Relaxed structures: Im-3m Fe(100) on Fm-3m VN(100)

1 cell of Fe(100) on 1 of VN(100), with [010] along [011]; the film is strained by +1.5% and +1.5% in the plane and −1.7% along its normal. The learned potential PET-MAD placed the film on the substrate, for up to three pairs of terminations. DFT then relaxed up to 6 Å on each side of the interface, with the rest of the substrate held and the rest of the film rigid, and the same atoms of each slab alone.

The strained slab of Im-3m Fe(100) alone (Fe9), relaxed in r2SCAN+rVV10:
9
Lattice="2.8987 0 0 0 2.8987 0 0 0 25.6" pbc="T T F"
Fe 1.452 1.367 7.248
Fe 0.003 2.817 8.56
Fe 1.453 1.367 9.995
Fe 0.003 2.817 11.397
Fe 1.452 1.367 12.8
Fe 0.003 2.817 14.203
Fe 1.452 1.367 15.607
Fe 0.003 2.817 17.01
Fe 1.452 1.367 18.414
